Relaxed crystal structures

BiTh3O2N2 (P-4m2), relaxed in r2SCAN:
{"group": "P-4m2", "cell": {"a": 4.034, "c": 9.905}, "sites": [["Th", "1a", 0, 0, 0], ["Th", "2f", 0.5, 0.5, 0.2571], ["Bi", "1d", 0, 0, 0.5], ["N", "2g", 0, 0.5, 0.1429], ["O", "2g", 0, 0.5, 0.8477]]}

PbTh2ON (I-4m2), relaxed in r2SCAN:
{"group": "I-4m2", "cell": {"a": 4.029, "c": 13.672}, "sites": [["Th", "4e", 0, 0, 0.3396], ["Pb", "2a", 0, 0, 0], ["N", "2c", 0, 0.5, 0.25], ["O", "2d", 0, 0.5, 0.75]]}

Th2GeON (I-4m2), relaxed in r2SCAN:
{"group": "I-4m2", "cell": {"a": 3.939, "c": 13.197}, "sites": [["Th", "4e", 0, 0, 0.3459], ["Ge", "2a", 0, 0, 0], ["N", "2c", 0, 0.5, 0.25], ["O", "2d", 0, 0.5, 0.75]]}

Th2GeON (P3m1), relaxed in r2SCAN:
{"group": "P3m1", "cell": {"a": 3.993, "c": 7.398}, "sites": [["Ge", "1a", 0, 0, 0], ["Th", "1b", "1/3", "2/3", 0.2878], ["Th", "1c", "2/3", "1/3", 0.704], ["N", "1b", "1/3", "2/3", 0.6061], ["O", "1c", "2/3", "1/3", 0.3715]]}

Th2SnON (I-4m2), relaxed in LDA:
{"group": "I-4m2", "cell": {"a": 3.942, "c": 13.323}, "sites": [["Th", "4e", 0, 0, 0.342], ["Sn", "2a", 0, 0, 0], ["N", "2c", 0, 0.5, 0.25], ["O", "2d", 0, 0.5, 0.75]]}
